Relaxed point defects in Y2PdGe6 (C2/m)

Each is one defect in a periodic cell, named by the atoms that it adds and removes. Nearby atoms may have rearranged, and its site needn't be the most stable one. Unless it was free, the lattice is the bulk crystal's, which may come from another functional.

One interstitial H atom (Ge12HPd2Y4), relaxed in r2SCAN with the lattice free:
19
Lattice="6.0516 0.0086 10.8416 -10.0785 -4.1281 -10.8487 -8.0826 -4.1304 -21.679" pbc="T T T"
Y -13.1 -6.251 -19.979
Pd -7.064 -4.184 -18.64
Ge -11.087 -6.018 -17.562
Ge -7.072 -6.022 -15.104
Ge -8.842 -4.196 -15.106
Ge -5.293 -4.196 -15.105
Ge -7.016 -4.357 -11.816
Ge -3.073 -4.091 -11.561
Ge -9 -4.134 -10.27
Ge -5.103 -4.148 -10.013
Ge -6.803 -4.178 -6.73
Ge -3.267 -4.176 -6.725
Ge -5.034 -2.349 -6.726
Ge -1.01 -2.354 -4.262
Pd -5.04 -4.173 -3.174
Y -2.955 -2.161 -1.842
Y 0.93 -2.142 -1.821
H -1.031 -1.848 -0.639
Y -1.003 -2.093 1.678
